Relaxed structures from a DFT study of an adlayer of CH3C on Ru(10-11)

They can include metastable forms and reference structures, such as a clean host or a free molecule. Learned potentials proposed many of the starting structures, and made any amorphous part.

A slab (C2H3Ru56), relaxed in rev-vdW-DF2 with the first 28 atoms held:
61
Lattice="9.7555 0 0 -4.8777 9.4871 0 0 0 22.5" pbc="T T F"
Ru 3.493 0 6
Ru 8.371 1.355 6
Ru 3.493 2.711 6
Ru -1.385 4.066 6
Ru 3.493 5.421 6
Ru -1.385 6.777 6
Ru 3.493 8.132 6
Ru 0.866 0 6.343
Ru 5.743 1.355 6.343
Ru 0.866 2.711 6.343
Ru 5.744 4.066 6.343
Ru 0.866 5.421 6.343
Ru 5.744 6.777 6.343
Ru 0.866 8.132 6.343
Ru 7.241 0 8.058
Ru 2.363 1.355 8.058
Ru 7.241 2.711 8.058
Ru 2.363 4.066 8.058
Ru -2.515 5.421 8.058
Ru 2.363 6.777 8.058
Ru -2.515 8.132 8.058
Ru 4.614 0 8.401
Ru -0.264 1.355 8.401
Ru 4.614 2.711 8.401
Ru -0.264 4.066 8.401
Ru 4.614 5.421 8.401
Ru -0.264 6.777 8.401
Ru 4.614 8.132 8.401
Ru 1.227 0.011 10.134
Ru 6.108 4.069 10.133
Ru 1.227 5.432 10.146
Ru 1.226 8.135 10.143
Ru 6.093 1.361 10.155
Ru 1.217 2.721 10.154
Ru 6.111 6.783 10.161
Ru 3.471 1.371 10.487
Ru 8.35 2.706 10.489
Ru 3.477 4.075 10.496
Ru -1.403 5.422 10.479
Ru 3.479 6.781 10.456
Ru -1.403 8.144 10.479
Ru 3.475 9.485 10.498
Ru 4.994 0.001 12.148
Ru 0.125 1.367 12.145
Ru 5.005 2.715 12.145
Ru 0.119 4.078 12.145
Ru 0.127 6.781 12.134
Ru 5.007 5.459 12.198
Ru 5.005 8.106 12.2
Ru 7.208 1.36 12.425
Ru 2.332 2.713 12.428
Ru 7.198 4.082 12.423
Ru -2.49 6.784 12.435
Ru -2.56 9.486 12.423
Ru 2.356 5.407 12.463
Ru 2.352 8.156 12.459
C 3.718 6.781 13.335
C 3.75 6.769 14.854
H 4.786 6.714 15.227
H 3.201 5.899 15.259
H 3.287 7.679 15.274

A slab (C2H3Ru56), relaxed in rev-vdW-DF2 with the first 28 atoms held:
61
Lattice="9.7555 0 0 -4.8777 9.4871 0 0 0 22.5" pbc="T T F"
Ru 3.493 0 6
Ru 8.371 1.355 6
Ru 3.493 2.711 6
Ru -1.385 4.066 6
Ru 3.493 5.421 6
Ru -1.385 6.777 6
Ru 3.493 8.132 6
Ru 0.866 0 6.343
Ru 5.743 1.355 6.343
Ru 0.866 2.711 6.343
Ru 5.744 4.066 6.343
Ru 0.866 5.421 6.343
Ru 5.744 6.777 6.343
Ru 0.866 8.132 6.343
Ru 7.241 0 8.058
Ru 2.363 1.355 8.058
Ru 7.241 2.711 8.058
Ru 2.363 4.066 8.058
Ru -2.515 5.421 8.058
Ru 2.363 6.777 8.058
Ru -2.515 8.132 8.058
Ru 4.614 0 8.401
Ru -0.264 1.355 8.401
Ru 4.614 2.711 8.401
Ru -0.264 4.066 8.401
Ru 4.614 5.421 8.401
Ru -0.264 6.777 8.401
Ru 4.614 8.132 8.401
Ru 1.226 0.003 10.152
Ru 6.112 1.36 10.15
Ru 1.234 2.72 10.153
Ru 6.103 4.081 10.151
Ru 1.234 5.416 10.165
Ru 6.098 6.783 10.151
Ru 1.232 8.152 10.167
Ru 8.376 0.028 10.447
Ru 3.498 4.047 10.447
Ru 3.474 1.36 10.49
Ru 8.351 2.718 10.488
Ru -1.394 5.422 10.48
Ru 3.466 6.781 10.485
Ru -1.397 8.14 10.48
Ru 4.995 0.042 12.148
Ru 0.136 1.355 12.137
Ru 5.017 2.726 12.142
Ru 0.12 4.037 12.147
Ru 4.99 5.422 12.139
Ru 4.993 8.143 12.14
Ru 0.121 6.784 12.186
Ru 7.224 1.346 12.426
Ru 2.349 2.728 12.431
Ru 7.232 4.089 12.428
Ru -2.545 6.782 12.414
Ru -2.527 9.477 12.429
Ru 2.331 5.416 12.507
Ru 2.333 8.149 12.509
C 1.457 6.784 13.72
C 1.303 6.787 15.206
H 0.722 5.911 15.54
H 0.776 7.695 15.543
H 2.286 6.757 15.704

A slab (C2H3Ru56), relaxed in rev-vdW-DF2 with the first 28 atoms held:
61
Lattice="9.7555 0 0 -4.8777 9.4871 0 0 0 22.5" pbc="T T F"
Ru 3.493 0 6
Ru 8.371 1.355 6
Ru 3.493 2.711 6
Ru -1.385 4.066 6
Ru 3.493 5.421 6
Ru -1.385 6.777 6
Ru 3.493 8.132 6
Ru 0.866 0 6.343
Ru 5.743 1.355 6.343
Ru 0.866 2.711 6.343
Ru 5.744 4.066 6.343
Ru 0.866 5.421 6.343
Ru 5.744 6.777 6.343
Ru 0.866 8.132 6.343
Ru 7.241 0 8.058
Ru 2.363 1.355 8.058
Ru 7.241 2.711 8.058
Ru 2.363 4.066 8.058
Ru -2.515 5.421 8.058
Ru 2.363 6.777 8.058
Ru -2.515 8.132 8.058
Ru 4.614 0 8.401
Ru -0.264 1.355 8.401
Ru 4.614 2.711 8.401
Ru -0.264 4.066 8.401
Ru 4.614 5.421 8.401
Ru -0.264 6.777 8.401
Ru 4.614 8.132 8.401
Ru 1.227 2.716 10.145
Ru 6.109 4.073 10.15
Ru 6.108 6.783 10.15
Ru 1.227 8.143 10.145
Ru 1.217 0.005 10.152
Ru 6.096 1.364 10.152
Ru 1.242 5.428 10.161
Ru 8.359 0.007 10.5
Ru 3.48 1.357 10.499
Ru 8.346 2.709 10.481
Ru 3.477 4.06 10.469
Ru -1.384 5.425 10.489
Ru 3.474 6.792 10.473
Ru -1.411 8.143 10.475
Ru 5.01 5.423 12.135
Ru 5.01 0.003 12.151
Ru 0.133 1.366 12.153
Ru 4.998 2.717 12.152
Ru 0.125 4.093 12.196
Ru 0.123 6.77 12.191
Ru 4.999 8.133 12.154
Ru 7.217 1.373 12.427
Ru 2.356 2.672 12.423
Ru 7.202 4.07 12.43
Ru -2.554 6.78 12.425
Ru 2.356 8.187 12.426
Ru -2.538 9.479 12.427
Ru 2.405 5.427 12.48
C 0.745 5.437 13.615
C 0.579 5.437 15.097
H -0.492 5.449 15.365
H 1.032 4.537 15.546
H 1.052 6.325 15.548

A slab (C6H9Ru56), relaxed in rev-vdW-DF2 with the first 28 atoms held:
71
Lattice="9.7555 0 0 -4.8777 9.4871 0 0 0 22.5" pbc="T T F"
Ru 3.493 0 6
Ru 8.371 1.355 6
Ru 3.493 2.711 6
Ru -1.385 4.066 6
Ru 3.493 5.421 6
Ru -1.385 6.777 6
Ru 3.493 8.132 6
Ru 0.866 0 6.343
Ru 5.743 1.355 6.343
Ru 0.866 2.711 6.343
Ru 5.744 4.066 6.343
Ru 0.866 5.421 6.343
Ru 5.744 6.777 6.343
Ru 0.866 8.132 6.343
Ru 7.241 0 8.058
Ru 2.363 1.355 8.058
Ru 7.241 2.711 8.058
Ru 2.363 4.066 8.058
Ru -2.515 5.421 8.058
Ru 2.363 6.777 8.058
Ru -2.515 8.132 8.058
Ru 4.614 0 8.401
Ru -0.264 1.355 8.401
Ru 4.614 2.711 8.401
Ru -0.264 4.066 8.401
Ru 4.614 5.421 8.401
Ru -0.264 6.777 8.401
Ru 4.614 8.132 8.401
Ru 6.104 1.353 10.121
Ru 1.232 2.712 10.104
Ru 6.111 6.782 10.104
Ru 1.224 8.143 10.126
Ru 1.216 0.004 10.16
Ru 6.099 4.069 10.155
Ru 1.223 5.424 10.155
Ru 3.47 4.074 10.449
Ru -1.407 5.42 10.449
Ru 8.346 0.004 10.455
Ru 3.472 1.358 10.484
Ru 8.351 2.711 10.495
Ru 3.475 6.784 10.492
Ru -1.407 8.138 10.486
Ru 4.991 0.004 12.131
Ru 0.095 1.323 12.193
Ru 4.966 2.742 12.191
Ru 0.111 4.098 12.178
Ru 4.99 5.399 12.178
Ru 0.09 6.749 12.191
Ru 4.971 8.171 12.193
Ru 2.362 0.002 12.424
Ru 2.312 2.703 12.446
Ru -2.566 6.796 12.445
Ru 7.202 1.382 12.454
Ru 7.25 4.048 12.462
Ru 2.373 5.447 12.463
Ru 2.322 8.114 12.453
C 8.564 0.002 13.34
C 3.713 4.063 13.337
C -1.169 5.432 13.337
C 3.751 4.094 14.855
C -1.128 5.418 14.855
C 3.726 9.481 14.859
H 4.787 4.173 15.224
H -0.089 5.413 15.223
H 4.764 9.467 15.229
H 8.105 0.887 15.278
H 3.307 3.178 15.286
H -1.633 4.522 15.263
H 3.186 4.957 15.254
H -1.633 6.306 15.277
H 3.209 8.593 15.268

A slab (C6H9Ru56), relaxed in rev-vdW-DF2 with the first 28 atoms held:
71
Lattice="9.7555 0 0 -4.8777 9.4871 0 0 0 22.5" pbc="T T F"
Ru 3.493 0 6
Ru 8.371 1.355 6
Ru 3.493 2.711 6
Ru -1.385 4.066 6
Ru 3.493 5.421 6
Ru -1.385 6.777 6
Ru 3.493 8.132 6
Ru 0.866 0 6.343
Ru 5.743 1.355 6.343
Ru 0.866 2.711 6.343
Ru 5.744 4.066 6.343
Ru 0.866 5.421 6.343
Ru 5.744 6.777 6.343
Ru 0.866 8.132 6.343
Ru 7.241 0 8.058
Ru 2.363 1.355 8.058
Ru 7.241 2.711 8.058
Ru 2.363 4.066 8.058
Ru -2.515 5.421 8.058
Ru 2.363 6.777 8.058
Ru -2.515 8.132 8.058
Ru 4.614 0 8.401
Ru -0.264 1.355 8.401
Ru 4.614 2.711 8.401
Ru -0.264 4.066 8.401
Ru 4.614 5.421 8.401
Ru -0.264 6.777 8.401
Ru 4.614 8.132 8.401
Ru 1.232 0.001 10.105
Ru 6.111 4.071 10.104
Ru 1.223 5.432 10.126
Ru 1.227 8.13 10.121
Ru 6.099 1.358 10.155
Ru 1.222 2.714 10.155
Ru 6.093 6.78 10.16
Ru 3.47 1.363 10.448
Ru 8.349 2.709 10.449
Ru 8.351 0.001 10.494
Ru 3.475 4.073 10.492
Ru -1.407 5.427 10.486
Ru 3.468 6.78 10.455
Ru -1.405 8.134 10.484
Ru 0.113 6.781 12.131
Ru 4.965 0.032 12.191
Ru 0.111 1.387 12.178
Ru 4.99 2.689 12.178
Ru 0.089 4.038 12.191
Ru 4.97 5.461 12.194
Ru 4.973 8.1 12.193
Ru 7.189 4.086 12.446
Ru -2.517 6.779 12.424
Ru -2.566 9.479 12.446
Ru 7.249 1.338 12.462
Ru 2.374 2.736 12.463
Ru 2.322 5.403 12.453
Ru 2.324 8.158 12.454
C 3.713 1.353 13.337
C -1.17 2.72 13.336
C 3.686 6.778 13.34
C 3.753 1.381 14.856
C -1.131 2.699 14.855
C 3.724 6.782 14.86
H 4.789 1.471 15.222
H -0.093 2.674 15.225
H 4.761 6.825 15.23
H 3.321 0.459 15.285
H 8.104 1.81 15.258
H 3.18 2.237 15.258
H -1.621 3.593 15.28
H 3.254 5.871 15.274
H 3.179 7.651 15.272

A slab (C6H9Ru56), relaxed in rev-vdW-DF2 with the first 28 atoms held:
71
Lattice="9.7555 0 0 -4.8777 9.4871 0 0 0 22.5" pbc="T T F"
Ru 3.493 0 6
Ru 8.371 1.355 6
Ru 3.493 2.711 6
Ru -1.385 4.066 6
Ru 3.493 5.421 6
Ru -1.385 6.777 6
Ru 3.493 8.132 6
Ru 0.866 0 6.343
Ru 5.743 1.355 6.343
Ru 0.866 2.711 6.343
Ru 5.744 4.066 6.343
Ru 0.866 5.421 6.343
Ru 5.744 6.777 6.343
Ru 0.866 8.132 6.343
Ru 7.241 0 8.058
Ru 2.363 1.355 8.058
Ru 7.241 2.711 8.058
Ru 2.363 4.066 8.058
Ru -2.515 5.421 8.058
Ru 2.363 6.777 8.058
Ru -2.515 8.132 8.058
Ru 4.614 0 8.401
Ru -0.264 1.355 8.401
Ru 4.614 2.711 8.401
Ru -0.264 4.066 8.401
Ru 4.614 5.421 8.401
Ru -0.264 6.777 8.401
Ru 4.614 8.132 8.401
Ru 6.107 1.358 10.138
Ru 1.221 2.711 10.147
Ru 6.105 4.082 10.112
Ru 1.232 5.422 10.101
Ru 6.09 6.784 10.146
Ru 1.228 8.137 10.144
Ru -3.65 9.482 10.123
Ru 8.349 2.724 10.448
Ru 8.351 0.011 10.478
Ru 3.471 1.34 10.469
Ru 3.476 4.056 10.476
Ru -1.401 5.433 10.493
Ru 3.466 6.781 10.48
Ru -1.41 8.139 10.47
Ru 4.972 5.418 12.142
Ru 4.992 8.146 12.13
Ru 0.111 1.375 12.171
Ru 5.001 2.696 12.172
Ru 0.089 4.038 12.195
Ru 0.119 6.811 12.191
Ru 4.957 0 12.262
Ru 7.195 4.064 12.445
Ru 2.281 5.421 12.405
Ru 2.361 8.151 12.43
Ru 2.378 0.015 12.511
Ru 7.252 1.324 12.468
Ru 2.37 2.758 12.457
Ru -2.551 6.748 12.451
C -1.159 2.712 13.336
C 3.744 1.494 13.371
C -1.168 8.003 13.37
C 3.853 1.633 14.881
C -1.115 2.717 14.856
C -1.102 7.859 14.882
H 4.006 2.691 15.157
H -0.089 2.896 15.22
H -1.241 6.803 15.172
H 4.71 1.065 15.276
H 8.298 1.752 15.272
H -1.764 3.51 15.272
H -0.122 8.177 15.274
H 2.942 1.283 15.395
H -1.886 8.445 15.388

A slab (C6H9Ru56), relaxed in rev-vdW-DF2 with the first 28 atoms held:
71
Lattice="9.7555 0 0 -4.8777 9.4871 0 0 0 22.5" pbc="T T F"
Ru 3.493 0 6
Ru 8.371 1.355 6
Ru 3.493 2.711 6
Ru -1.385 4.066 6
Ru 3.493 5.421 6
Ru -1.385 6.777 6
Ru 3.493 8.132 6
Ru 0.866 0 6.343
Ru 5.743 1.355 6.343
Ru 0.866 2.711 6.343
Ru 5.744 4.066 6.343
Ru 0.866 5.421 6.343
Ru 5.744 6.777 6.343
Ru 0.866 8.132 6.343
Ru 7.241 0 8.058
Ru 2.363 1.355 8.058
Ru 7.241 2.711 8.058
Ru 2.363 4.066 8.058
Ru -2.515 5.421 8.058
Ru 2.363 6.777 8.058
Ru -2.515 8.132 8.058
Ru 4.614 0 8.401
Ru -0.264 1.355 8.401
Ru 4.614 2.711 8.401
Ru -0.264 4.066 8.401
Ru 4.614 5.421 8.401
Ru -0.264 6.777 8.401
Ru 4.614 8.132 8.401
Ru 6.117 1.359 10.141
Ru 1.233 2.708 10.117
Ru 6.105 4.069 10.146
Ru 1.223 5.427 10.15
Ru 6.101 6.786 10.12
Ru 1.227 8.141 10.118
Ru 1.213 0.003 10.153
Ru 3.469 4.068 10.442
Ru 8.347 0 10.475
Ru 3.486 1.357 10.497
Ru -1.402 2.73 10.469
Ru -1.404 5.429 10.462
Ru 3.481 6.774 10.494
Ru -1.415 8.134 10.489
Ru 0.118 1.362 12.136
Ru 4.988 0.026 12.187
Ru 4.978 2.72 12.249
Ru 0.117 4.09 12.177
Ru 4.998 5.381 12.185
Ru 0.102 6.755 12.202
Ru 4.979 8.134 12.152
Ru 2.305 0.001 12.424
Ru 2.318 2.721 12.443
Ru 2.32 8.085 12.408
Ru 7.252 1.367 12.468
Ru 7.276 4.081 12.47
Ru 2.383 5.446 12.461
Ru -2.553 6.789 12.451
C -1.137 5.443 13.346
C 3.72 4.082 13.362
C 5.616 1.337 13.633
C 3.678 4.192 14.874
C -1.098 5.422 14.864
C 5.499 1.245 15.117
H 3.078 5.064 15.199
H -0.059 5.434 15.234
H 3.226 3.295 15.331
H 4.692 4.318 15.291
H -1.585 4.513 15.266
H -1.621 6.297 15.289
H 4.442 1.156 15.423
H 6.036 0.359 15.496
H 5.923 2.138 15.609

A slab (C8H12Ru56), relaxed in rev-vdW-DF2 with the first 28 atoms held:
76
Lattice="9.7555 0 0 -4.8777 9.4871 0 0 0 22.5" pbc="T T F"
Ru 3.493 0 6
Ru 8.371 1.355 6
Ru 3.493 2.711 6
Ru -1.385 4.066 6
Ru 3.493 5.421 6
Ru -1.385 6.777 6
Ru 3.493 8.132 6
Ru 0.866 0 6.343
Ru 5.743 1.355 6.343
Ru 0.866 2.711 6.343
Ru 5.744 4.066 6.343
Ru 0.866 5.421 6.343
Ru 5.744 6.777 6.343
Ru 0.866 8.132 6.343
Ru 7.241 0 8.058
Ru 2.363 1.355 8.058
Ru 7.241 2.711 8.058
Ru 2.363 4.066 8.058
Ru -2.515 5.421 8.058
Ru 2.363 6.777 8.058
Ru -2.515 8.132 8.058
Ru 4.614 0 8.401
Ru -0.264 1.355 8.401
Ru 4.614 2.711 8.401
Ru -0.264 4.066 8.401
Ru 4.614 5.421 8.401
Ru -0.264 6.777 8.401
Ru 4.614 8.132 8.401
Ru 1.227 0.001 10.109
Ru 6.101 1.359 10.139
Ru 6.112 4.073 10.09
Ru 1.234 5.419 10.092
Ru 6.09 6.779 10.15
Ru 1.226 8.133 10.137
Ru 1.215 2.712 10.152
Ru 8.344 2.713 10.448
Ru 3.464 6.78 10.447
Ru 8.346 0.003 10.484
Ru 3.466 1.349 10.466
Ru 3.476 4.061 10.478
Ru -1.402 5.432 10.481
Ru -1.413 8.142 10.463
Ru 0.102 1.379 12.171
Ru 4.991 2.693 12.171
Ru 0.073 4.037 12.188
Ru 4.954 5.453 12.186
Ru 0.115 6.803 12.17
Ru 4.983 8.112 12.172
Ru 4.934 0.001 12.263
Ru 7.178 4.076 12.44
Ru 2.298 5.418 12.438
Ru 2.354 0.003 12.501
Ru 7.24 1.328 12.465
Ru 2.361 2.754 12.451
Ru -2.517 6.738 12.454
Ru 2.364 8.166 12.467
C -1.176 2.715 13.336
C 3.702 6.774 13.333
C 3.728 1.487 13.368
C -1.146 8.002 13.371
C 3.788 1.638 14.88
C -1.13 2.701 14.855
C 3.744 6.788 14.852
C -1.037 7.861 14.882
H -0.09 2.717 15.221
H 3.612 2.69 15.167
H -0.879 6.804 15.156
H 4.784 6.796 15.22
H 4.779 1.355 15.273
H 8.139 1.796 15.264
H -1.653 3.578 15.279
H 3.242 5.899 15.275
H 3.235 7.681 15.261
H -0.184 8.433 15.279
H 3.026 1.025 15.388
H -1.951 8.206 15.395

A slab (C8H12Ru56), relaxed in rev-vdW-DF2 with the first 28 atoms held:
76
Lattice="9.7555 0 0 -4.8777 9.4871 0 0 0 22.5" pbc="T T F"
Ru 3.493 0 6
Ru 8.371 1.355 6
Ru 3.493 2.711 6
Ru -1.385 4.066 6
Ru 3.493 5.421 6
Ru -1.385 6.777 6
Ru 3.493 8.132 6
Ru 0.866 0 6.343
Ru 5.743 1.355 6.343
Ru 0.866 2.711 6.343
Ru 5.744 4.066 6.343
Ru 0.866 5.421 6.343
Ru 5.744 6.777 6.343
Ru 0.866 8.132 6.343
Ru 7.241 0 8.058
Ru 2.363 1.355 8.058
Ru 7.241 2.711 8.058
Ru 2.363 4.066 8.058
Ru -2.515 5.421 8.058
Ru 2.363 6.777 8.058
Ru -2.515 8.132 8.058
Ru 4.614 0 8.401
Ru -0.264 1.355 8.401
Ru 4.614 2.711 8.401
Ru -0.264 4.066 8.401
Ru 4.614 5.421 8.401
Ru -0.264 6.777 8.401
Ru 4.614 8.132 8.401
Ru 1.237 0.007 10.112
Ru 6.103 1.364 10.116
Ru 6.099 4.066 10.117
Ru 1.226 5.415 10.098
Ru 1.222 8.136 10.147
Ru 1.214 2.713 10.159
Ru 6.096 6.779 10.157
Ru 8.338 2.714 10.448
Ru 3.462 6.78 10.441
Ru -1.411 8.123 10.443
Ru 8.367 0.003 10.497
Ru 3.473 1.362 10.474
Ru 3.481 4.068 10.489
Ru -1.399 5.419 10.5
Ru 4.982 2.717 12.136
Ru 0.095 1.368 12.247
Ru 0.083 4.013 12.197
Ru 4.964 5.473 12.197
Ru 0.112 6.797 12.171
Ru 4.982 8.144 12.238
Ru 0.086 9.457 12.202
Ru 7.184 1.341 12.445
Ru 2.381 2.754 12.423
Ru 7.194 4.091 12.446
Ru 2.307 5.407 12.436
Ru 2.363 0.011 12.477
Ru -2.48 6.744 12.463
Ru 2.36 8.152 12.451
C -1.211 2.723 13.358
C 3.692 6.759 13.351
C -1.118 8.105 13.369
C -4.146 9.485 13.661
C -1.267 2.844 14.87
C 3.631 6.654 14.864
C -0.987 7.99 14.878
C 0.63 0.005 15.147
H -1.854 3.729 15.179
H 3.025 5.785 15.18
H 0.008 7.609 15.162
H 8.006 1.962 15.329
H -0.257 2.948 15.301
H 4.638 6.53 15.297
H -1.738 7.291 15.294
H 3.172 7.553 15.316
H -1.131 8.968 15.368
H 9.334 0.06 15.476
H 1.163 0.872 15.573
H -3.808 8.579 15.579

A slab (C8H12Ru56), relaxed in rev-vdW-DF2 with the first 28 atoms held:
76
Lattice="9.7555 0 0 -4.8777 9.4871 0 0 0 22.5" pbc="T T F"
Ru 3.493 0 6
Ru 8.371 1.355 6
Ru 3.493 2.711 6
Ru -1.385 4.066 6
Ru 3.493 5.421 6
Ru -1.385 6.777 6
Ru 3.493 8.132 6
Ru 0.866 0 6.343
Ru 5.743 1.355 6.343
Ru 0.866 2.711 6.343
Ru 5.744 4.066 6.343
Ru 0.866 5.421 6.343
Ru 5.744 6.777 6.343
Ru 0.866 8.132 6.343
Ru 7.241 0 8.058
Ru 2.363 1.355 8.058
Ru 7.241 2.711 8.058
Ru 2.363 4.066 8.058
Ru -2.515 5.421 8.058
Ru 2.363 6.777 8.058
Ru -2.515 8.132 8.058
Ru 4.614 0 8.401
Ru -0.264 1.355 8.401
Ru 4.614 2.711 8.401
Ru -0.264 4.066 8.401
Ru 4.614 5.421 8.401
Ru -0.264 6.777 8.401
Ru 4.614 8.132 8.401
Ru 1.227 0 10.101
Ru 6.107 1.361 10.114
Ru 6.108 4.068 10.123
Ru 1.234 5.422 10.097
Ru 6.101 6.778 10.147
Ru 1.215 2.715 10.158
Ru 1.215 8.139 10.154
Ru 3.465 6.786 10.445
Ru 8.36 0 10.499
Ru 3.462 1.352 10.478
Ru 8.339 2.711 10.451
Ru 3.483 4.07 10.483
Ru -1.401 5.429 10.477
Ru -1.407 8.131 10.462
Ru 0.097 1.383 12.189
Ru 4.98 2.739 12.17
Ru 0.084 4.031 12.206
Ru 4.967 5.428 12.248
Ru 0.107 6.806 12.176
Ru 4.987 8.088 12.184
Ru 0.092 9.463 12.197
Ru 2.314 0.022 12.446
Ru 7.225 1.317 12.448
Ru 2.339 2.717 12.416
Ru 2.295 5.417 12.437
Ru 7.239 4.081 12.489
Ru -2.492 6.788 12.466
Ru 2.372 8.151 12.458
C -1.155 8.15 13.344
C -1.153 2.678 13.373
C 3.704 6.78 13.36
C 5.565 4.019 13.638
C -1.028 2.575 14.883
C 3.662 6.905 14.871
C -1.114 8.116 14.862
C 5.372 3.916 15.111
H -0.042 2.18 15.176
H 3.092 7.8 15.187
H -0.08 8.007 15.23
H 7.961 1.895 15.301
H 3.176 6.029 15.336
H 4.678 6.999 15.29
H -1.702 7.267 15.261
H -1.534 9.042 15.294
H -1.157 3.56 15.364
H 4.298 3.935 15.366
H 5.79 2.97 15.496
H 5.865 4.749 15.643

A slab (C8H12Ru56), relaxed in rev-vdW-DF2 with the first 28 atoms held:
76
Lattice="9.7555 0 0 -4.8777 9.4871 0 0 0 22.5" pbc="T T F"
Ru 3.493 0 6
Ru 8.371 1.355 6
Ru 3.493 2.711 6
Ru -1.385 4.066 6
Ru 3.493 5.421 6
Ru -1.385 6.777 6
Ru 3.493 8.132 6
Ru 0.866 0 6.343
Ru 5.743 1.355 6.343
Ru 0.866 2.711 6.343
Ru 5.744 4.066 6.343
Ru 0.866 5.421 6.343
Ru 5.744 6.777 6.343
Ru 0.866 8.132 6.343
Ru 7.241 0 8.058
Ru 2.363 1.355 8.058
Ru 7.241 2.711 8.058
Ru 2.363 4.066 8.058
Ru -2.515 5.421 8.058
Ru 2.363 6.777 8.058
Ru -2.515 8.132 8.058
Ru 4.614 0 8.401
Ru -0.264 1.355 8.401
Ru 4.614 2.711 8.401
Ru -0.264 4.066 8.401
Ru 4.614 5.421 8.401
Ru -0.264 6.777 8.401
Ru 4.614 8.132 8.401
Ru 6.116 1.351 10.103
Ru 6.101 4.076 10.149
Ru 1.233 5.423 10.105
Ru 6.1 6.785 10.118
Ru -3.654 9.482 10.113
Ru 1.225 2.716 10.151
Ru 1.225 8.14 10.176
Ru 8.372 0.028 10.44
Ru 8.346 2.719 10.449
Ru 3.49 4.042 10.425
Ru 3.472 1.357 10.491
Ru -1.384 5.435 10.498
Ru 3.467 6.77 10.484
Ru -1.4 8.128 10.454
Ru 4.978 8.134 12.118
Ru 0.083 1.382 12.185
Ru 4.999 2.733 12.173
Ru 0.099 4.017 12.175
Ru 4.954 5.389 12.194
Ru 0.076 9.48 12.195
Ru 0.107 6.819 12.274
Ru 2.313 0.031 12.432
Ru 7.195 1.328 12.443
Ru -2.557 6.756 12.442
Ru 2.374 2.71 12.466
Ru 7.252 4.099 12.455
Ru 2.316 5.418 12.504
Ru 2.361 8.143 12.502
C -1.179 2.698 13.337
C -1.238 8.15 13.348
C 3.758 4.039 13.367
C 1.557 6.783 13.758
C -1.136 2.722 14.856
C 3.926 3.93 14.873
C -1.328 8.331 14.852
H 4.655 3.144 15.139
H -2.216 8.934 15.123
H -0.096 2.705 15.223
H -0.445 8.86 15.246
H 8.097 1.848 15.285
H -1.622 3.631 15.257
H 4.292 4.881 15.298
C 1.556 6.779 15.253
H 2.969 3.684 15.369
H -1.418 7.363 15.375
H 0.797 6.079 15.647
H 2.54 6.459 15.633
H 1.349 7.778 15.669

A slab (C10H15Ru56), relaxed in rev-vdW-DF2 with the first 28 atoms held:
81
Lattice="9.7555 0 0 -4.8777 9.4871 0 0 0 22.5" pbc="T T F"
Ru 3.493 0 6
Ru 8.371 1.355 6
Ru 3.493 2.711 6
Ru -1.385 4.066 6
Ru 3.493 5.421 6
Ru -1.385 6.777 6
Ru 3.493 8.132 6
Ru 0.866 0 6.343
Ru 5.743 1.355 6.343
Ru 0.866 2.711 6.343
Ru 5.744 4.066 6.343
Ru 0.866 5.421 6.343
Ru 5.744 6.777 6.343
Ru 0.866 8.132 6.343
Ru 7.241 0 8.058
Ru 2.363 1.355 8.058
Ru 7.241 2.711 8.058
Ru 2.363 4.066 8.058
Ru -2.515 5.421 8.058
Ru 2.363 6.777 8.058
Ru -2.515 8.132 8.058
Ru 4.614 0 8.401
Ru -0.264 1.355 8.401
Ru 4.614 2.711 8.401
Ru -0.264 4.066 8.401
Ru 4.614 5.421 8.401
Ru -0.264 6.777 8.401
Ru 4.614 8.132 8.401
Ru 6.103 1.357 10.131
Ru 1.227 2.712 10.11
Ru 6.102 4.068 10.13
Ru 6.109 6.789 10.082
Ru 1.229 8.124 10.091
Ru 1.215 0.002 10.156
Ru 1.213 5.424 10.153
Ru 8.335 0 10.441
Ru -1.417 5.424 10.441
Ru 3.464 1.361 10.457
Ru -1.392 2.714 10.491
Ru 3.462 4.063 10.456
Ru 3.484 6.772 10.486
Ru -1.394 8.141 10.488
Ru 4.994 0.017 12.168
Ru 0.102 1.366 12.231
Ru 0.1 4.061 12.234
Ru 4.995 5.41 12.168
Ru 0.071 6.728 12.191
Ru 4.947 8.182 12.19
Ru 4.927 2.709 12.282
Ru -2.585 6.786 12.43
Ru 2.295 8.123 12.429
Ru 7.225 1.386 12.456
Ru 2.382 2.715 12.509
Ru 7.223 4.04 12.454
Ru 2.391 5.481 12.458
Ru -2.49 9.434 12.454
C -1.195 5.436 13.349
C 3.686 9.473 13.347
C 3.752 1.213 13.392
C 3.77 4.222 13.399
C 0.715 2.711 13.666
C 3.827 0.99 14.891
C 3.967 4.397 14.895
C -1.257 5.56 14.861
C 3.62 9.354 14.86
C 0.545 2.708 15.144
H 4.284 5.428 15.126
H 3.218 0.113 15.184
H 4.862 0.784 15.214
H -1.857 6.439 15.164
H 3.035 8.466 15.164
H 8.011 0.747 15.318
H 4.754 3.723 15.274
H -1.727 4.673 15.324
H -0.249 5.682 15.294
H 4.628 9.253 15.298
H -0.521 2.686 15.425
H 3.452 1.854 15.46
H 3.043 4.196 15.464
H 1.03 1.827 15.599
H 0.988 3.611 15.6
